Relaxed crystal structures

Bi3SeS3 (P21/m), relaxed in r2SCAN+rVV10:
{"group": "P2_1/m", "cell": {"a": 8.922, "b": 3.893, "c": 11.351, "beta": 89.04}, "sites": [["Bi", "2e", 0.114, 0.25, 0.1417], ["Bi", "2e", 0.6402, 0.25, 0.1425], ["Bi", "2e", 0.6557, 0.25, 0.6092], ["Se", "2e", 0.6222, 0.25, 0.8742], ["S", "2e", 0.1235, 0.25, 0.8714], ["S", "2e", 0.1296, 0.25, 0.3771], ["S", "2e", 0.5877, 0.25, 0.3742]]}

CsTi3Bi4Se (P6/mmm), relaxed in r2SCAN+rVV10:
{"group": "P6/mmm", "cell": {"a": 5.55, "c": 9.923}, "sites": [["Cs", "1a", 0, 0, 0], ["Ti", "3g", 0.5, 0, 0.5], ["Se", "1b", 0, 0, 0.5], ["Bi", "4h", "1/3", "2/3", 0.2482]]}

CsC4Bi2Se (P2/m), relaxed in r2SCAN+rVV10:
{"group": "P2/m", "cell": {"a": 4.935, "b": 4.308, "c": 17.652, "beta": 89.22}, "sites": [["C", "2i", 0, 0.3335, 0], ["C", "2j", 0.5, 0.3334, 0], ["C", "4o", 0.2503, 0.1668, 0], ["Cs", "2m", -0.0135, 0, 0.1852], ["Se", "2n", 0.484, 0.5, 0.2511], ["Bi", "2n", 0.4016, 0.5, 0.3972], ["Bi", "2m", -0.0367, 0, 0.4161]]}

CsC4Bi2Se (P2/m), relaxed in r2SCAN:
{"group": "P2/m", "cell": {"a": 4.941, "b": 4.316, "c": 18.299, "beta": 88.06}, "sites": [["C", "2i", 0, 0.3335, 0], ["C", "2j", 0.5, 0.3334, 0], ["C", "4o", 0.2503, 0.1667, 0], ["Cs", "2m", -0.0263, 0, 0.1865], ["Se", "2n", 0.4657, 0.5, 0.2544], ["Bi", "2n", 0.4115, 0.5, 0.3965], ["Bi", "2m", -0.0254, 0, 0.4188]]}

KC4Bi2Se (P2/m), relaxed in r2SCAN+rVV10:
{"group": "P2/m", "cell": {"a": 4.91, "b": 4.293, "c": 16.15, "beta": 87.27}, "sites": [["C", "2i", 0, 0.3335, 0], ["C", "2j", 0.5, 0.3339, 0], ["C", "4o", 0.2504, 0.1666, 0], ["K", "2m", -0.0304, 0, 0.1851], ["Se", "2n", 0.4639, 0.5, 0.2175], ["Bi", "2n", 0.4314, 0.5, 0.3802], ["Bi", "2m", -0.0097, 0, 0.4086]]}

Cs2Ti3Bi4Se (R-3m), no spin, relaxed in r2SCAN+rVV10:
{"group": "R-3m", "cell": {"a": 5.798, "c": 31.249}, "sites": [["Se", "3a", 0, 0, 0], ["Ti", "9e", 0.5, 0, 0], ["Bi", "6c", 0, 0, 0.4095], ["Bi", "6c", 0, 0, 0.2576], ["Cs", "6c", 0, 0, 0.1273]]}

CsKC4Bi3Se (Pm), relaxed in r2SCAN+rVV10:
{"group": "Pm", "cell": {"a": 4.904, "b": 4.288, "c": 27.644, "beta": 90.6}, "sites": [["C", "2c", 0, 0.3334, 0], ["C", "2c", 0.5, 0.334, -0.0001], ["C", "2c", 0.2503, 0.1666, 0], ["C", "2c", 0.7496, 0.1666, 0], ["K", "1a", 0.001, 0, 0.1132], ["Se", "1b", 0.4994, 0.5, 0.1221], ["Bi", "1b", 0.4953, 0.5, 0.2166], ["Bi", "1a", 0.0674, 0, 0.2437], ["Cs", "1a", 0.5845, 0, 0.3469], ["Cs", "1b", 0.0926, 0.5, 0.5324], ["Bi", "1b", 0.5894, 0.5, 0.6379], ["Bi", "1a", 0.0234, 0, 0.6549], ["Bi", "1a", 0.0406, 0, 0.762], ["Bi", "1b", 0.4847, 0.5, 0.7754], ["Se", "1b", 0.4896, 0.5, 0.8713], ["K", "1a", -0.0091, 0, 0.8915]]}

CsKC4Bi3Se (Pm), relaxed in r2SCAN+rVV10:
{"group": "Pm", "cell": {"a": 4.921, "b": 4.301, "c": 24.802, "beta": 84.04}, "sites": [["C", "2c", 0, 0.3333, 0], ["C", "2c", 0.5001, 0.3339, -0.0001], ["C", "2c", 0.2504, 0.1666, 0], ["C", "2c", 0.7497, 0.1666, 0], ["K", "1a", -0.0604, 0, 0.1308], ["Se", "1b", 0.427, 0.5, 0.1357], ["Bi", "1b", 0.4634, 0.5, 0.2399], ["Bi", "1a", 0.0787, 0, 0.2899], ["Cs", "1b", 0.591, 0.5, 0.376], ["Cs", "1a", 0.0365, 0, 0.4785], ["Bi", "1b", 0.4426, 0.5, 0.5576], ["Bi", "1a", -0.2932, 0, 0.6187], ["Bi", "1a", 0.2883, 0, 0.7173], ["Bi", "1b", 0.6668, 0.5, 0.756], ["Se", "1b", 0.5682, 0.5, 0.862], ["K", "1a", 0.0664, 0, 0.8744]]}

NaC4Bi2Se (P2/m), relaxed in r2SCAN+rVV10:
{"group": "P2/m", "cell": {"a": 4.879, "b": 4.275, "c": 15.767, "beta": 87.3}, "sites": [["C", "2i", 0, 0.3334, 0], ["C", "2j", 0.5, 0.334, 0], ["C", "4o", 0.2504, 0.1666, 0], ["Na", "2m", -0.0685, 0, 0.1913], ["Se", "2n", 0.4615, 0.5, 0.2132], ["Bi", "2n", 0.4608, 0.5, 0.3805], ["Bi", "2m", 0.02, 0, 0.4057]]}

CsNaC8Bi4Se2 (C2/m), relaxed in r2SCAN+rVV10:
{"group": "C2/m", "cell": {"a": 9.819, "b": 8.582, "c": 17.527, "beta": 87.79}, "sites": [["C", "4g", 0, 0.167, 0], ["C", "4g", 0, 0.3334, 0], ["C", "8j", 0.2501, 0.1668, 0], ["C", "8j", 0.1252, 0.0833, 0], ["C", "8j", 0.1251, 0.4168, 0], ["Cs", "4i", -0.0138, 0, 0.1806], ["Na", "4i", 0.4588, 0, 0.2299], ["Se", "8j", 0.2306, 0.2519, 0.243], ["Bi", "8j", 0.2205, 0.2438, 0.3928], ["Bi", "4i", -0.0056, 0, 0.4151], ["Bi", "4i", 0.5075, 0, 0.4155]]}
